Relaxed structures from a DFT study of interstitial O at the coincidence interface of B20 CoSi(001) with N-terminated TiN(111)

They can include metastable forms and reference structures, such as a clean host or a free molecule. Learned potentials proposed many of the starting structures, and made any amorphous part.

A periodic cell (Co72N60OSi72Ti45), relaxed in r2SCAN with the first 54 atoms held:
250
Lattice="8.7644 0 0 -4.3822 13.1466 0 0.7467 -0.1852 22.2947" pbc="T T T"
Ti 0.09 1.75 17.892
Ti 5.977 6.956 17.897
Ti 0.124 12.297 17.925
Ti 6.015 1.684 18.019
Ti 1.597 4.384 18.033
Ti 4.493 4.379 17.973
Ti 3.064 6.923 18.027
Ti 3.074 1.722 18.06
Ti 7.395 4.309 18.058
Ti 0.034 7.047 18.051
Ti 1.582 9.596 18.06
Ti 4.477 9.56 18.067
Ti -1.312 9.662 18.142
Ti -2.784 12.291 18.069
Ti 3.059 12.15 18.187
N 5.948 5.239 18.941
N 3.077 0.031 19.008
N 5.958 -0.015 18.958
N 1.532 2.603 18.969
N 4.574 2.638 19.04
N 7.462 2.602 19.043
N 3.011 5.203 19.038
N 0.084 5.272 19.012
N 8.906 0.105 19.114
N 4.559 7.703 19.064
N -1.406 7.953 19.092
N 0.186 10.664 19.104
N 1.567 7.877 19.211
N 3.033 10.432 19.178
N -2.846 10.471 19.238
Co 2.188 0.262 20.638
Si 5.327 7.133 20.629
Co -2.133 9.058 20.647
Co 2.132 9.245 20.639
Co 6.234 0.248 20.744
Si 5.294 2.733 20.652
Si 1.304 2.799 20.677
Si 0.887 11.247 20.675
Si -0.209 4.94 20.756
Co 2.172 4.979 20.778
Co 6.237 5.01 20.767
Si 1.281 7.085 20.806
Si -3.098 11.272 20.809
Si 8.546 0.301 20.894
Co 7.627 2.656 21.034
Co 3.392 11.308 21.538
Si 4.17 0.264 21.617
Si -0.113 9.065 21.648
Si 4.188 4.735 21.657
Co -0.956 6.961 21.7
Si 4.215 9.076 21.666
Co 3.294 2.582 21.787
Co 3.347 6.999 21.851
Co -1.056 11.274 21.852
Co 0.28 1.768 0.294
Co 4.83 1.877 0.497
Si 5.762 4.081 0.53
Si 1.233 4.104 0.632
Co 0.414 6.201 0.623
Co 4.819 10.544 0.615
Co 0.461 10.611 0.621
Si 1.323 12.822 0.6
Si -3.136 12.874 0.624
Co 4.826 6.246 0.664
Si 5.694 8.431 0.661
Si 1.285 8.494 0.704
Si 7.023 1.875 1.268
Si -1.688 6.2 1.448
Si 2.686 1.849 1.476
Co -0.843 3.959 1.527
Co 3.591 4.001 1.535
Si 2.691 6.235 1.546
Si 2.671 10.672 1.454
Co -0.82 12.787 1.541
Co 3.545 12.783 1.507
Co -0.819 8.376 1.56
Co 3.57 8.408 1.583
Si -1.68 10.611 1.558
Co 5.749 0.56 2.745
Co 1.342 0.554 2.771
Si 0.472 2.66 2.796
Si 4.9 2.672 2.791
Co 1.351 4.899 2.794
Co 5.756 4.897 2.773
Co 1.364 9.323 2.819
Co 5.742 9.3 2.822
Si 0.504 11.469 2.839
Si 4.871 11.457 2.833
Si 0.495 7.051 2.855
Si 4.894 7.052 2.857
Si 3.507 0.495 3.65
Si 7.873 0.507 3.62
Si -0.876 4.856 3.645
Co 2.626 2.712 3.677
Co 7.013 2.711 3.676
Si 3.514 4.856 3.654
Co -1.739 7.097 3.707
Co 2.636 7.102 3.713
Si -0.876 9.245 3.685
Si 3.5 9.268 3.68
Co -1.744 11.495 3.717
Co 2.644 11.504 3.696
Co 0.453 1.808 4.954
Co 4.843 1.807 4.951
Si 1.318 4.046 5.002
Si 5.705 4.034 5.001
Co 0.448 6.19 4.979
Co 4.835 6.183 4.968
Si 1.312 8.428 5.013
Si 5.718 8.435 5.032
Co 0.449 10.59 4.958
Co 4.842 10.585 4.975
Si -3.063 12.819 5.005
Si 1.317 12.813 5.006
Si 2.714 1.846 5.822
Si 7.077 1.862 5.826
Si -1.674 6.245 5.837
Si 2.695 6.242 5.834
Si 2.705 10.633 5.843
Co -0.824 4 5.874
Co 3.564 3.978 5.86
Co -0.814 8.389 5.904
Co 3.565 8.383 5.878
Si -1.654 10.625 5.866
Co -0.818 12.759 5.874
Co 3.56 12.774 5.873
Co 1.419 0.529 7.124
Co 5.764 0.515 7.107
Si 0.542 2.697 7.133
Co 1.39 4.924 7.138
Co 5.776 4.893 7.118
Co 1.364 9.308 7.076
Si 4.894 2.633 7.213
Si 4.902 7.069 7.156
Co 5.826 9.305 7.155
Si 0.501 11.414 7.238
Si 4.928 11.462 7.156
Si 0.518 7.101 7.255
Si 7.858 0.479 8.023
Si 3.502 4.812 7.993
Si -0.86 4.877 8.05
Co -1.724 7.066 8.036
Si 3.409 9.215 8.033
Co 2.649 11.519 8.049
Si 3.587 0.44 8.074
Co 2.697 2.692 8.072
Co 7.036 2.761 8.081
Co 2.63 7.097 8.058
Si -0.749 9.222 8.194
Co -1.651 11.422 8.155
Co 0.449 1.863 9.146
Co 4.801 6.129 9.165
Co 4.787 10.541 9.153
Si 5.675 4.025 9.347
Co 0.525 6.157 9.316
Si 5.65 8.38 9.339
Si -3.055 12.876 9.303
Co 4.894 1.775 9.39
Si 1.368 4.051 9.363
O 1.706 11.39 9.879
Si 7.182 1.833 10.2
Si 2.747 6.049 10.216
Co 3.583 8.213 10.193
Co -0.029 10.379 10.181
Co -1.11 8.048 10.289
Si 1.224 8.156 10.317
Co -1.072 12.863 10.291
Co 3.806 12.855 10.301
Si 2.376 1.887 10.363
Co 3.615 3.855 10.395
Co -0.664 4.058 10.371
Si 6.763 5.952 10.407
Si -2.176 10.491 10.418
Si 1.195 12.988 10.371
Si 3.05 10.442 10.455
N 7.373 2.635 11.794
N 3.024 5.258 11.816
N 1.63 2.471 11.928
N 4.474 2.697 11.919
N 0.045 5.165 11.943
N 8.88 -0.053 12.031
N 6.003 5.41 11.976
N 4.438 7.932 11.992
N 5.926 -0.091 12.061
N 3.031 0.018 12.079
N 1.517 7.846 12.055
N -1.376 7.882 12.107
N -2.788 10.501 12.054
N 0.167 10.509 12.061
N 2.989 10.524 12.145
Ti 0.138 3.48 12.884
Ti 7.438 0.856 12.984
Ti 4.481 0.998 12.987
Ti 3.027 3.526 12.982
Ti 5.922 3.56 12.972
Ti 1.499 6.082 13.009
Ti 4.508 6.208 12.983
Ti 3.036 8.722 13.025
Ti 0.071 8.809 13.004
Ti -1.3 11.459 12.988
Ti 1.556 0.839 13.093
Ti -1.329 6.168 13.123
Ti 5.933 8.75 13.063
Ti 4.515 11.431 13.062
Ti 1.543 11.37 13.199
N 5.955 1.77 14.247
N 4.484 4.409 14.242
N 0.096 1.731 14.287
N 3.046 1.762 14.299
N 1.555 4.345 14.254
N 7.423 4.351 14.266
N 0.122 6.992 14.343
N 3.004 6.995 14.296
N 5.937 7.023 14.322
N -2.808 12.235 14.349
N 3.045 12.264 14.346
N -1.351 9.639 14.363
N 1.557 9.613 14.386
N 4.482 9.632 14.355
N 0.1 12.257 14.365
Ti 7.408 2.645 15.445
Ti 3.035 -0.011 15.52
Ti 5.973 0.031 15.51
Ti 1.574 2.617 15.487
Ti 4.503 2.634 15.49
Ti 0.108 5.21 15.541
Ti 3.033 5.254 15.473
Ti 5.944 5.268 15.485
Ti -1.34 7.892 15.544
Ti 1.56 7.879 15.55
Ti 4.466 7.873 15.543
Ti 8.86 -0.052 15.578
Ti -2.807 10.492 15.582
Ti 0.09 10.487 15.584
Ti 3.047 10.49 15.607
N 1.587 0.863 16.739
N 4.499 0.91 16.718
N 7.42 0.867 16.704
N 0.102 3.502 16.692
N 3.026 3.497 16.707
N 5.966 3.496 16.683
N -1.327 6.123 16.714
N 1.557 6.122 16.741
N 4.474 6.101 16.71
N 3.027 8.722 16.806
N 0.102 8.776 16.803
N 5.96 8.77 16.768
N -1.365 11.388 16.777
N 1.603 11.386 16.759
N 4.495 11.365 16.826

A periodic cell (Co72N60OSi72Ti45), relaxed in r2SCAN with the first 54 atoms held:
250
Lattice="8.7644 0 0 -4.3822 13.1466 0 0.7467 -0.1852 22.2947" pbc="T T T"
Ti 0.09 1.75 17.892
Ti 5.977 6.956 17.897
Ti 0.124 12.297 17.925
Ti 6.015 1.684 18.019
Ti 1.597 4.384 18.033
Ti 4.493 4.379 17.973
Ti 3.064 6.923 18.027
Ti 3.074 1.722 18.06
Ti 7.395 4.309 18.058
Ti 0.034 7.047 18.051
Ti 1.582 9.596 18.06
Ti 4.477 9.56 18.067
Ti -1.312 9.662 18.142
Ti -2.784 12.291 18.069
Ti 3.059 12.15 18.187
N 5.948 5.239 18.941
N 3.077 0.031 19.008
N 5.958 -0.015 18.958
N 1.532 2.603 18.969
N 4.574 2.638 19.04
N 7.462 2.602 19.043
N 3.011 5.203 19.038
N 0.084 5.272 19.012
N 8.906 0.105 19.114
N 4.559 7.703 19.064
N -1.406 7.953 19.092
N 0.186 10.664 19.104
N 1.567 7.877 19.211
N 3.033 10.432 19.178
N -2.846 10.471 19.238
Co 2.188 0.262 20.638
Si 5.327 7.133 20.629
Co -2.133 9.058 20.647
Co 2.132 9.245 20.639
Co 6.234 0.248 20.744
Si 5.294 2.733 20.652
Si 1.304 2.799 20.677
Si 0.887 11.247 20.675
Si -0.209 4.94 20.756
Co 2.172 4.979 20.778
Co 6.237 5.01 20.767
Si 1.281 7.085 20.806
Si -3.098 11.272 20.809
Si 8.546 0.301 20.894
Co 7.627 2.656 21.034
Co 3.392 11.308 21.538
Si 4.17 0.264 21.617
Si -0.113 9.065 21.648
Si 4.188 4.735 21.657
Co -0.956 6.961 21.7
Si 4.215 9.076 21.666
Co 3.294 2.582 21.787
Co 3.347 6.999 21.851
Co -1.056 11.274 21.852
Co 0.278 1.769 0.296
Co 4.827 1.877 0.501
Si 5.759 4.083 0.533
Si 1.231 4.106 0.634
Co 0.413 6.204 0.626
Co 4.816 10.547 0.62
Co 0.456 10.613 0.627
Si 1.32 12.823 0.605
Si -3.139 12.875 0.628
Co 4.823 6.249 0.667
Si 5.693 8.434 0.666
Si 1.284 8.496 0.709
Si 7.019 1.876 1.273
Si 2.682 1.85 1.479
Co -0.845 3.962 1.53
Co 3.586 4.003 1.538
Si -1.691 6.206 1.451
Si 2.688 6.24 1.549
Si 2.666 10.676 1.461
Co -0.823 12.788 1.548
Co 3.541 12.786 1.514
Co -0.823 8.383 1.567
Co 3.566 8.415 1.588
Si -1.684 10.617 1.566
Co 1.339 0.557 2.78
Co 5.742 0.562 2.754
Si 0.467 2.664 2.799
Si 4.892 2.673 2.797
Co 1.345 4.905 2.796
Co 5.75 4.903 2.775
Co 1.355 9.332 2.829
Co 5.735 9.31 2.831
Si 4.863 11.463 2.846
Si 0.49 7.06 2.861
Si 4.888 7.061 2.861
Si 0.497 11.473 2.858
Si 7.864 0.513 3.626
Si -0.882 4.866 3.646
Si 3.502 0.496 3.664
Co 2.618 2.716 3.683
Co 7.006 2.718 3.68
Si 3.507 4.862 3.656
Co -1.746 7.11 3.712
Co 2.628 7.114 3.718
Si -0.88 9.259 3.698
Si 3.489 9.28 3.692
Co -1.748 11.505 3.736
Co 2.634 11.512 3.71
Co 0.445 1.815 4.959
Co 4.831 1.81 4.961
Si 5.694 4.038 5
Si 1.309 4.055 5.003
Co 0.442 6.202 4.984
Co 4.828 6.192 4.971
Si 1.307 8.448 5.03
Si 5.708 8.449 5.037
Co 0.435 10.603 4.99
Co 4.818 10.599 4.995
Si -3.071 12.824 5.02
Si 1.304 12.815 5.037
Si 2.702 1.85 5.828
Si 7.063 1.868 5.831
Si -1.679 6.255 5.838
Si 2.688 6.251 5.836
Co -0.832 4.01 5.872
Co 3.554 3.985 5.859
Co -0.823 8.407 5.92
Co 3.554 8.392 5.888
Si -1.665 10.648 5.895
Si 2.679 10.669 5.889
Co -0.813 12.756 5.924
Co 3.545 12.793 5.874
Co 1.396 0.54 7.134
Co 5.748 0.538 7.14
Si 0.523 2.706 7.134
Co 1.382 4.938 7.138
Co 5.769 4.891 7.115
Co 1.361 9.327 7.099
Si 4.874 2.642 7.23
Si 4.894 7.065 7.154
Co 5.798 9.322 7.154
Si 4.885 11.482 7.178
Si 0.523 7.122 7.256
Si 0.482 11.426 7.423
Si 7.844 0.487 8.027
Si 3.496 4.819 7.989
Si -0.868 4.883 8.043
Co -1.734 7.065 8.034
Si 3.429 9.202 8.047
Si 3.55 0.496 8.082
Co 2.67 2.71 8.065
Co 7.021 2.771 8.082
Co 2.64 7.104 8.081
Si -0.794 9.255 8.189
Co -1.728 11.478 8.179
Co 2.608 11.576 8.195
Co 0.412 1.873 9.15
Co 4.822 6.105 9.165
Co 4.762 10.543 9.165
Co 0.523 6.161 9.303
Si 5.655 8.396 9.304
Co 4.855 1.814 9.446
Si 5.675 4.029 9.352
Si 1.357 4.054 9.363
Si -3.11 12.903 9.363
O 1.603 9.614 10.082
Co -0.052 10.669 10.1
Si 7.137 1.84 10.199
Si 2.774 6.014 10.218
Si 1.262 12.876 10.22
Co -1.11 8.097 10.267
Co 3.764 8.068 10.3
Co 3.652 12.834 10.271
Co -1.08 12.915 10.274
Si 2.335 1.894 10.355
Co 3.596 3.852 10.393
Co -0.666 4.065 10.371
Si 6.781 5.962 10.402
Si 1.165 8.022 10.368
Si -2.197 10.402 10.42
Si 2.989 10.547 10.404
N 7.369 2.636 11.786
N 3.022 5.234 11.829
N 1.62 2.464 11.93
N 4.476 2.694 11.885
N 0.046 5.168 11.947
N 8.865 -0.083 12.013
N 6.013 5.416 11.969
N 1.577 7.846 12.042
N 4.474 7.942 12.023
N 0.128 10.528 12.039
N 1.538 13.033 12.006
N 3.017 0.004 12.072
N -1.354 7.891 12.095
N -2.783 10.496 12.056
N 3.009 10.502 12.116
Ti 7.429 0.835 12.938
Ti 4.489 0.977 12.905
Ti 0.132 3.475 12.886
Ti 3.026 3.508 12.985
Ti 5.923 3.559 12.972
Ti 1.511 6.068 13.021
Ti 4.513 6.204 12.972
Ti 0.081 8.819 13.014
Ti -1.3 11.445 12.998
Ti 1.556 0.833 13.089
Ti -1.317 6.171 13.12
Ti 3.047 8.737 13.091
Ti 5.95 8.752 13.079
Ti 4.51 11.427 13.061
Ti 1.55 11.373 13.158
N 5.95 1.76 14.226
N 4.489 4.401 14.237
N 0.089 1.725 14.275
N 3.05 1.748 14.285
N 1.558 4.334 14.252
N 7.422 4.348 14.261
N 0.131 6.992 14.336
N 3.013 6.985 14.301
N 5.945 7.018 14.325
N -2.81 12.237 14.348
N 3.041 12.262 14.331
N -1.337 9.642 14.361
N 1.56 9.616 14.374
N 4.493 9.634 14.362
N 0.105 12.255 14.357
Ti 7.41 2.641 15.44
Ti 3.036 -0.003 15.514
Ti 5.975 0.031 15.494
Ti 1.572 2.619 15.485
Ti 4.501 2.619 15.48
Ti 0.11 5.207 15.536
Ti 3.041 5.251 15.467
Ti 5.948 5.259 15.484
Ti -1.326 7.891 15.546
Ti 8.854 -0.048 15.569
Ti 1.566 7.87 15.551
Ti 4.472 7.866 15.552
Ti -2.803 10.489 15.58
Ti 0.108 10.486 15.577
Ti 3.046 10.49 15.602
N 1.588 0.861 16.733
N 4.501 0.906 16.712
N 7.417 0.867 16.699
N 0.103 3.497 16.69
N 3.028 3.49 16.703
N 5.965 3.491 16.676
N -1.325 6.121 16.713
N 1.559 6.119 16.741
N 4.477 6.096 16.712
N 3.031 8.722 16.807
N 0.105 8.776 16.803
N 5.965 8.77 16.77
N -1.36 11.388 16.771
N 1.606 11.388 16.756
N 4.497 11.367 16.823

A periodic cell (Co72N60OSi72Ti45), relaxed in r2SCAN with the first 54 atoms held:
250
Lattice="8.7644 0 0 -4.3822 13.1466 0 0.7467 -0.1852 22.2947" pbc="T T T"
Ti 0.09 1.75 17.892
Ti 5.977 6.956 17.897
Ti 0.124 12.297 17.925
Ti 6.015 1.684 18.019
Ti 1.597 4.384 18.033
Ti 4.493 4.379 17.973
Ti 3.064 6.923 18.027
Ti 3.074 1.722 18.06
Ti 7.395 4.309 18.058
Ti 0.034 7.047 18.051
Ti 1.582 9.596 18.06
Ti 4.477 9.56 18.067
Ti -1.312 9.662 18.142
Ti -2.784 12.291 18.069
Ti 3.059 12.15 18.187
N 5.948 5.239 18.941
N 3.077 0.031 19.008
N 5.958 -0.015 18.958
N 1.532 2.603 18.969
N 4.574 2.638 19.04
N 7.462 2.602 19.043
N 3.011 5.203 19.038
N 0.084 5.272 19.012
N 8.906 0.105 19.114
N 4.559 7.703 19.064
N -1.406 7.953 19.092
N 0.186 10.664 19.104
N 1.567 7.877 19.211
N 3.033 10.432 19.178
N -2.846 10.471 19.238
Co 2.188 0.262 20.638
Si 5.327 7.133 20.629
Co -2.133 9.058 20.647
Co 2.132 9.245 20.639
Co 6.234 0.248 20.744
Si 5.294 2.733 20.652
Si 1.304 2.799 20.677
Si 0.887 11.247 20.675
Si -0.209 4.94 20.756
Co 2.172 4.979 20.778
Co 6.237 5.01 20.767
Si 1.281 7.085 20.806
Si -3.098 11.272 20.809
Si 8.546 0.301 20.894
Co 7.627 2.656 21.034
Co 3.392 11.308 21.538
Si 4.17 0.264 21.617
Si -0.113 9.065 21.648
Si 4.188 4.735 21.657
Co -0.956 6.961 21.7
Si 4.215 9.076 21.666
Co 3.294 2.582 21.787
Co 3.347 6.999 21.851
Co -1.056 11.274 21.852
Co 0.269 1.769 0.298
Co 4.812 1.875 0.505
Si 5.743 4.08 0.533
Si 1.219 4.103 0.631
Co 0.4 6.203 0.626
Co 4.804 10.549 0.623
Co 0.444 10.611 0.633
Si 1.304 12.819 0.606
Si -3.152 12.87 0.628
Co 4.808 6.25 0.67
Si 5.682 8.432 0.668
Si 1.273 8.493 0.712
Si 7.003 1.869 1.276
Si 2.658 1.845 1.478
Co -0.864 3.96 1.524
Co 3.566 4.001 1.538
Si -1.709 6.205 1.451
Si 2.648 10.672 1.464
Co -0.843 12.784 1.55
Co 3.522 12.781 1.512
Si 2.667 6.241 1.552
Co -0.839 8.384 1.567
Co 3.547 8.417 1.59
Si -1.705 10.614 1.569
Co 1.308 0.548 2.781
Co 5.711 0.556 2.758
Si 0.437 2.656 2.794
Si 4.86 2.665 2.796
Co 1.314 4.904 2.793
Co 5.719 4.901 2.77
Co 1.325 9.332 2.835
Co 5.703 9.31 2.835
Si 0.462 7.059 2.864
Si 4.856 7.059 2.862
Si 0.465 11.468 2.868
Si 4.832 11.457 2.855
Si 7.831 0.496 3.627
Si -0.916 4.862 3.638
Si 3.463 0.486 3.667
Co 2.582 2.708 3.681
Co 6.973 2.704 3.676
Si 3.469 4.86 3.652
Co -1.781 7.111 3.709
Co 2.592 7.119 3.729
Si -0.913 9.258 3.701
Si 3.456 9.279 3.696
Co -1.785 11.497 3.743
Co 2.601 11.507 3.717
Co 0.403 1.795 4.949
Co 4.785 1.799 4.96
Si 1.264 4.045 4.992
Si 5.649 4.03 4.981
Co 0.401 6.204 4.988
Co 4.774 6.193 4.971
Si 5.657 8.446 5.041
Co 0.394 10.602 5.01
Co 4.771 10.595 5.018
Si -3.12 12.808 5.034
Si 1.261 12.805 5.044
Si 1.268 8.456 5.052
Si 2.648 1.835 5.832
Si 7.015 1.834 5.816
Co -0.882 3.991 5.842
Co 3.506 3.972 5.847
Si -1.735 6.258 5.822
Si 2.634 6.254 5.854
Co -0.87 8.416 5.92
Co 3.494 8.414 5.904
Si -1.721 10.639 5.904
Si 2.62 10.656 5.893
Co -0.868 12.748 5.927
Co 3.495 12.752 5.911
Si 0.451 2.648 7.111
Co 1.288 4.914 7.123
Co 5.711 4.892 7.083
Co 1.341 0.519 7.155
Co 5.711 0.511 7.156
Si 4.824 2.636 7.206
Si 0.468 7.125 7.224
Si 4.827 7.077 7.15
Co 5.737 9.309 7.164
Co 1.31 9.357 7.169
Si 4.827 11.458 7.235
Si 0.422 11.443 7.417
Si 3.439 4.833 7.948
Co 6.984 2.705 8.031
Si -0.968 4.859 7.976
Co -1.809 7.117 8.024
Si 7.784 0.424 8.085
Si 3.472 0.465 8.085
Co 2.605 2.744 8.105
Co 2.566 7.139 8.101
Si 3.384 9.217 8.082
Si -0.845 9.25 8.172
Co -1.778 11.429 8.191
Co 2.45 11.529 8.407
Co 4.788 6.079 9.137
Co 0.385 1.832 9.17
Si 1.102 3.983 9.233
Co 0.207 6.228 9.244
Co 4.717 10.537 9.233
Co 4.824 1.773 9.331
Si 5.708 4.009 9.31
Si 5.599 8.396 9.373
Si -3.153 12.857 9.406
Co 0.318 10.475 9.998
O 1.588 5.315 10.132
Si 7.072 1.816 10.201
Co -1.121 8.151 10.248
Si 1.216 8.219 10.189
Si 1.212 12.833 10.157
Si 2.429 1.903 10.334
Co -0.875 4.002 10.293
Co 3.599 8.138 10.281
Co -1.1 12.848 10.269
Si 3.078 5.995 10.447
Si 6.719 6.023 10.388
Si -2.042 10.417 10.363
Si 2.747 10.36 10.358
Co 3.628 12.846 10.381
Co 3.956 3.732 10.592
N 7.364 2.626 11.795
N 1.68 2.499 11.89
N 1.571 7.811 11.936
N 1.595 13.023 11.934
N 8.917 -0.045 12.008
N 4.505 2.631 11.988
N 0.021 5.169 12.043
N 3.165 5.225 11.994
N 6.042 5.455 11.982
N 4.485 7.92 12.017
N -2.74 10.498 11.986
N 0.175 10.526 11.983
N 3.062 0.009 12.062
N -1.342 7.892 12.088
N 2.993 10.507 12.067
Ti 7.444 0.843 12.947
Ti 0.162 3.494 12.858
Ti 5.957 3.584 12.942
Ti 0.116 8.812 12.939
Ti 4.527 0.95 12.972
Ti 3.063 8.729 13.015
Ti -1.282 11.445 12.976
Ti 4.53 11.417 12.984
Ti 1.591 0.836 13.069
Ti 3.054 3.5 13.067
Ti 1.539 6.098 13.053
Ti -1.286 6.176 13.133
Ti 4.564 6.216 13.082
Ti 5.97 8.768 13.056
Ti 1.566 11.379 13.139
N 5.98 1.755 14.248
N 0.111 1.729 14.27
N 3.07 1.741 14.302
N 1.572 4.338 14.268
N 7.431 4.344 14.282
N 4.524 4.393 14.283
N 0.156 7.012 14.337
N 3.023 7.007 14.307
N 5.976 7.04 14.349
N -1.321 9.646 14.336
N 4.502 9.639 14.329
N -2.798 12.234 14.319
N 0.126 12.254 14.339
N 3.063 12.255 14.302
N 1.573 9.616 14.354
Ti 7.428 2.633 15.438
Ti 3.052 -0.003 15.508
Ti 5.996 0.005 15.504
Ti 1.585 2.607 15.488
Ti 4.525 2.613 15.502
Ti 0.135 5.204 15.546
Ti 3.048 5.253 15.497
Ti 5.966 5.264 15.507
Ti -1.315 7.903 15.537
Ti 1.584 7.887 15.539
Ti 8.873 -0.056 15.553
Ti 4.481 7.883 15.555
Ti -2.794 10.502 15.561
Ti 0.111 10.495 15.554
Ti 3.063 10.5 15.58
N 1.595 0.856 16.733
N 4.512 0.899 16.715
N 7.43 0.862 16.696
N 0.112 3.497 16.693
N 3.038 3.487 16.712
N 5.982 3.49 16.685
N -1.314 6.129 16.718
N 1.565 6.129 16.746
N 4.487 6.104 16.72
N 3.034 8.733 16.803
N 0.116 8.785 16.797
N 5.974 8.781 16.765
N -1.354 11.385 16.764
N 1.614 11.385 16.75
N 4.504 11.365 16.814
